Relaxed structures: Fm-3m Ag(100) on P-3m1 CaZn2P2(0001)

5 cells of Ag(100) on 3 of CaZn2P2(0001), with [001] along [11-20]; the film is strained by +1.9% and −1.9% in the plane and +0.1% along its normal. The learned potential PET-MAD placed the film on the substrate, for up to three pairs of terminations. DFT then relaxed up to 6 Å on each side of the interface, with the rest of the substrate held and the rest of the film rigid, and the same atoms of each slab alone.

The interface (Ag30Ca12P24Zn24), relaxed in r2SCAN+rVV10:
90
Lattice="4.0037 0 0 -2.0019 10.402 0 0 0 50.4" pbc="T T F"
Zn 2 1.157 6.545
Zn -0.002 4.624 6.545
Zn 2 8.091 6.545
P -0.003 2.312 6.901
P 1.999 5.779 6.901
P -0.003 9.246 6.901
Ca 4.003 0 8.814
Ca 2.001 3.467 8.814
Ca -0.001 6.934 8.814
P 2.002 1.155 10.584
P 0 4.622 10.584
P 2.002 8.09 10.584
Zn 0 2.312 11.281
Zn 2.002 5.779 11.281
Zn 0 9.246 11.281
Zn 2.002 1.156 13.089
Zn 0 4.623 13.089
Zn 2.002 8.09 13.089
P 0 2.312 13.793
P 2.002 5.779 13.793
P 0 9.246 13.793
Ca 0 0 15.58
Ca 2.002 3.467 15.58
Ca 0 6.935 15.58
P 2.002 1.156 17.366
P 0 4.623 17.366
P 2.002 8.09 17.366
Zn 0 2.312 18.071
Zn 2.002 5.779 18.071
Zn 0 9.246 18.071
Zn 2.002 1.156 19.879
Zn 0 4.623 19.879
Zn 2.002 8.09 19.879
P 0 2.312 20.583
P 2.002 5.779 20.583
P 0 9.246 20.583
Ca 0 0 22.37
Ca 2.002 3.467 22.37
Ca 0 6.935 22.37
P 2.002 1.156 24.157
P 0 4.623 24.157
P 2.002 8.09 24.157
Zn 0 2.312 24.861
Zn 2.002 5.779 24.861
Zn 0 9.246 24.861
Zn 2.002 1.156 26.669
Zn 0 4.623 26.669
Zn 2.002 8.09 26.669
P 0.001 2.309 27.366
P 2.005 5.776 27.368
P -0.003 9.243 27.366
Ca 2.008 3.464 29.146
Ca 0.014 6.929 29.144
Ca 1.982 10.399 29.143
P 1.924 1.153 30.981
P 0.061 4.621 30.999
P 2.018 8.091 30.972
Zn -0.101 2.301 31.521
Zn 2.111 5.783 31.526
Zn -0.005 9.245 31.516
Ag 3.108 3.773 33.635
Ag -0.997 7.848 33.616
Ag 1.191 1.612 33.67
Ag 1.018 5.801 33.83
Ag 1.122 9.964 33.758
Ag 3.156 1.665 35.706
Ag 1.114 3.685 35.728
Ag 1.036 7.89 35.744
Ag -0.892 9.948 35.74
Ag -0.963 5.81 35.771
Ag 1.109 1.627 37.766
Ag 3.099 3.715 37.77
Ag 1.072 5.793 37.776
Ag -0.928 7.886 37.783
Ag 1.096 9.974 37.763
Ag 3.091 1.638 39.823
Ag 1.089 3.718 39.823
Ag -0.912 5.799 39.823
Ag 1.089 7.879 39.823
Ag -0.912 9.959 39.823
Ag 1.087 1.635 41.874
Ag 3.088 3.715 41.874
Ag 1.087 5.796 41.874
Ag -0.915 7.876 41.874
Ag 1.086 9.957 41.874
Ag 3.087 1.637 43.884
Ag 1.085 3.717 43.884
Ag -0.916 5.798 43.884
Ag 1.085 7.878 43.884
Ag -0.916 9.958 43.884

The strained slab of Fm-3m Ag(100) alone (Ag30), relaxed in r2SCAN+rVV10:
30
Lattice="4.0037 0 0 -2.0019 10.402 0 0 0 24" pbc="T T F"
Ag 1.089 1.635 6.935
Ag 3.091 3.716 6.935
Ag 1.089 5.796 6.935
Ag -0.913 7.876 6.935
Ag 1.089 9.957 6.935
Ag 3.091 1.635 8.942
Ag 1.089 3.715 8.942
Ag -0.913 5.795 8.942
Ag 1.089 7.876 8.942
Ag -0.912 9.956 8.942
Ag 1.09 1.635 10.965
Ag 3.092 3.715 10.965
Ag 1.09 5.795 10.965
Ag -0.912 7.876 10.965
Ag 1.09 9.956 10.965
Ag 3.093 1.635 13.02
Ag 1.091 3.715 13.02
Ag -0.911 5.795 13.02
Ag 1.091 7.876 13.02
Ag -0.911 9.956 13.02
Ag 1.088 1.632 15.071
Ag 3.09 3.712 15.071
Ag 1.088 5.792 15.071
Ag -0.914 7.873 15.071
Ag 1.088 9.953 15.071
Ag 3.088 1.633 17.081
Ag 1.087 3.714 17.081
Ag -0.915 5.794 17.081
Ag 1.087 7.875 17.081
Ag -0.915 9.955 17.081
